Relaxed structures: monolayer antimonene on NiTe2

The learned potential PET-MAD placed the sheet on the contact. DFT then relaxed the sheet and the contact's outer planes.

The sheet on a slab of the contact (Ni26Sb24Te52), relaxed in r2SCAN+rVV10:
102
Lattice="0 14.1011 0 -12.2119 -7.0505 0 0 0 26.9124" pbc="T T F"
Te -11.586 -4.881 7.091
Te -8.768 -2.169 7.091
Te -2.192 -0.542 7.091
Te -5.949 0.542 7.091
Te -9.707 1.627 7.091
Te -3.131 3.254 7.091
Te -6.889 4.339 7.091
Te -10.646 5.423 7.091
Te -0.313 5.966 7.091
Te -4.071 7.051 7.091
Te -7.828 8.135 7.091
Te -1.252 9.762 7.091
Te -5.01 10.847 7.091
Ni -7.202 -3.796 8.386
Ni -10.959 -2.712 8.386
Ni -4.384 -1.085 8.386
Ni -8.141 0 8.386
Ni -11.899 1.085 8.386
Ni -1.566 1.627 8.386
Ni -5.323 2.712 8.386
Ni -9.081 3.796 8.386
Ni -2.505 5.424 8.386
Ni -6.263 6.508 8.386
Ni -10.02 7.593 8.386
Ni -3.444 9.22 8.386
Ni -0.626 11.932 8.386
Te -9.394 -4.339 9.649
Te -6.576 -1.627 9.649
Te -10.333 -0.542 9.649
Te 0 0 9.649
Te -3.757 1.085 9.649
Te -7.515 2.169 9.649
Te -11.273 3.254 9.649
Te -0.939 3.796 9.649
Te -4.697 4.881 9.649
Te -8.454 5.966 9.649
Te -1.879 7.593 9.649
Te -5.636 8.678 9.649
Te -2.818 11.389 9.649
Te -11.626 -4.846 12.322
Te -2.156 -0.555 12.316
Te -3.163 3.209 12.315
Te -6.89 4.323 12.334
Te -10.614 5.474 12.328
Te -0.349 5.974 12.344
Te -4.075 7.04 12.303
Te -7.841 8.172 12.307
Te -1.199 9.78 12.333
Te -4.978 10.836 12.313
Te -8.797 -2.153 12.36
Te -5.938 0.486 12.35
Te -9.69 1.637 12.384
Ni -7.189 -3.768 13.593
Ni -10.998 -2.692 13.623
Ni -4.335 -1.115 13.603
Ni -11.886 1.081 13.637
Ni -1.583 1.614 13.598
Ni -5.344 2.667 13.607
Ni -9.079 3.824 13.63
Ni -2.543 5.385 13.589
Ni -6.281 6.519 13.576
Ni -10.034 7.657 13.591
Ni -3.402 9.207 13.578
Ni -0.576 11.953 13.604
Ni -8.135 -0.006 13.655
Te -4.759 4.851 14.844
Te -5.606 8.69 14.811
Te -12.205 -7.009 14.922
Te -9.39 -4.278 14.875
Te -6.505 -1.626 14.892
Te -10.335 -0.557 14.924
Te -3.751 1.047 14.912
Te -7.531 2.189 14.909
Te -11.267 3.268 14.907
Te -0.996 3.763 14.907
Te -8.485 6.049 14.866
Te -1.891 7.53 14.855
Te -2.735 11.361 14.879
Sb -1.808 1.556 17.838
Sb -11.993 5.032 17.932
Sb -9.937 -5.577 18.005
Sb -3.948 -1.991 18.011
Sb -11.972 -1.939 17.998
Sb -9.948 1.53 18.041
Sb -5.904 1.527 18.004
Sb -7.978 -1.995 18.078
Sb -7.877 4.997 18.122
Sb -3.81 5.125 18.129
Sb -1.823 8.633 18.137
Sb -5.913 8.564 18.252
Sb -12.011 -4.352 19.54
Sb -1.832 -0.776 19.502
Sb -3.797 2.665 19.576
Sb -10 6.17 19.635
Sb -8.031 -4.328 19.733
Sb -9.988 -0.792 19.709
Sb -5.938 -0.786 19.678
Sb -7.912 2.631 19.717
Sb -11.945 2.761 19.677
Sb -1.727 6.258 19.726
Sb -5.881 6.165 19.803
Sb -3.848 9.845 19.752

The sheet on a slab of the contact (Ni38Sb32Te76), relaxed in r2SCAN+rVV10:
146
Lattice="16.2825 0 0 -8.1413 14.1011 0 0 0 27.5766" pbc="T T F"
Te 2.142 0.247 7.093
Te 8.57 0.99 7.093
Te 14.997 1.732 7.093
Te 5.142 2.474 7.093
Te 11.569 3.216 7.093
Te 1.714 3.958 7.093
Te 8.141 4.7 7.093
Te -1.714 5.442 7.093
Te 4.713 6.185 7.093
Te 11.141 6.927 7.093
Te 1.285 7.669 7.093
Te 7.713 8.411 7.093
Te -2.142 9.153 7.093
Te 4.285 9.896 7.093
Te -5.57 10.638 7.093
Te 0.857 11.38 7.093
Te 7.284 12.122 7.093
Te -2.571 12.864 7.093
Te 3.856 13.606 7.093
Ni 4.285 0.495 8.478
Ni 10.712 1.237 8.478
Ni 0.857 1.979 8.478
Ni 7.284 2.721 8.478
Ni 13.712 3.463 8.478
Ni 3.856 4.206 8.478
Ni 10.284 4.948 8.478
Ni 0.428 5.69 8.478
Ni 6.856 6.432 8.478
Ni -2.999 7.174 8.478
Ni 3.428 7.916 8.478
Ni 9.855 8.659 8.478
Ni 0 9.401 8.478
Ni 6.427 10.143 8.478
Ni -3.428 10.885 8.478
Ni 2.999 11.627 8.478
Ni -6.856 12.369 8.478
Ni -0.429 13.112 8.478
Ni 5.999 13.854 8.478
Te 0 0 9.814
Te 6.427 0.742 9.814
Te 12.855 1.484 9.814
Te 2.999 2.227 9.814
Te 9.427 2.969 9.814
Te -0.428 3.711 9.814
Te 5.999 4.453 9.814
Te 12.426 5.195 9.814
Te 2.571 5.937 9.814
Te 8.998 6.679 9.814
Te -0.857 7.422 9.814
Te 5.57 8.164 9.814
Te -4.285 8.906 9.814
Te 2.142 9.648 9.814
Te 8.57 10.39 9.814
Te -1.285 11.132 9.814
Te 5.142 11.875 9.814
Te -4.713 12.617 9.814
Te 1.714 13.359 9.814
Te 8.573 1.008 12.65
Te 5.117 2.457 12.647
Te 4.73 6.162 12.649
Te 7.722 8.422 12.646
Te 4.281 9.877 12.647
Te -5.558 10.638 12.648
Te 7.274 12.121 12.649
Te -2.554 12.847 12.647
Te 3.845 13.594 12.648
Te 2.143 0.237 12.652
Te 15.008 1.72 12.656
Te 11.59 3.196 12.65
Te 1.711 3.973 12.65
Te 8.142 4.692 12.652
Te -1.717 5.441 12.651
Te 11.124 6.917 12.655
Te 1.294 7.669 12.656
Te -2.151 9.133 12.652
Te 0.855 11.382 12.651
Ni 4.289 0.463 13.977
Ni 10.716 1.229 14.003
Ni 0.874 1.987 13.983
Ni 7.253 2.722 13.978
Ni 13.732 3.455 13.983
Ni 3.85 4.197 14.005
Ni 10.293 4.917 13.98
Ni 0.42 5.702 13.992
Ni 6.875 6.443 13.98
Ni -3.022 7.159 13.991
Ni 3.446 7.886 13.988
Ni 9.863 8.669 13.998
Ni -0.007 9.4 13.979
Ni 6.419 10.142 13.972
Ni -3.417 10.874 13.999
Ni 3 11.609 13.99
Ni -6.864 12.357 13.983
Ni -0.413 13.131 13.98
Ni 5.981 13.85 13.99
Te -0.006 0.011 15.326
Te 9.38 2.949 15.348
Te 9.036 6.664 15.339
Te 2.147 9.605 15.337
Te 6.416 0.739 15.373
Te 12.865 1.504 15.38
Te 3.028 2.182 15.364
Te -0.411 3.719 15.37
Te 6.002 4.486 15.358
Te 12.434 5.156 15.37
Te 2.55 5.928 15.386
Te -0.892 7.433 15.357
Te 5.593 8.172 15.371
Te -4.275 8.899 15.39
Te 8.534 10.389 15.37
Te -1.257 11.167 15.351
Te 5.142 11.857 15.373
Te -4.725 12.595 15.365
Te 1.725 13.338 15.377
Sb 4.204 13.814 18.738
Sb 6.253 3.192 18.766
Sb 2.084 3.258 18.765
Sb 10.335 3.324 18.808
Sb 14.332 3.287 18.822
Sb 0.113 6.766 18.845
Sb 4.191 6.838 18.75
Sb 8.185 6.801 18.836
Sb 12.351 6.776 18.806
Sb -1.917 10.282 18.836
Sb 6.222 10.296 18.814
Sb 10.277 10.329 18.758
Sb 0.054 13.823 18.77
Sb -3.93 13.879 18.795
Sb 2.145 10.343 18.874
Sb 8.261 13.813 18.895
Sb 10.286 0.901 20.324
Sb 4.187 4.436 20.302
Sb 2.18 0.943 20.438
Sb 14.314 0.919 20.424
Sb 8.242 4.421 20.412
Sb 2.167 7.952 20.437
Sb 10.286 7.973 20.378
Sb -3.978 11.507 20.39
Sb 4.218 11.521 20.445
Sb 6.23 0.903 20.476
Sb 0.1 4.413 20.465
Sb 12.336 4.47 20.493
Sb -1.921 7.942 20.472
Sb 6.166 7.973 20.479
Sb 8.265 11.43 20.465
Sb 0.082 11.515 20.46
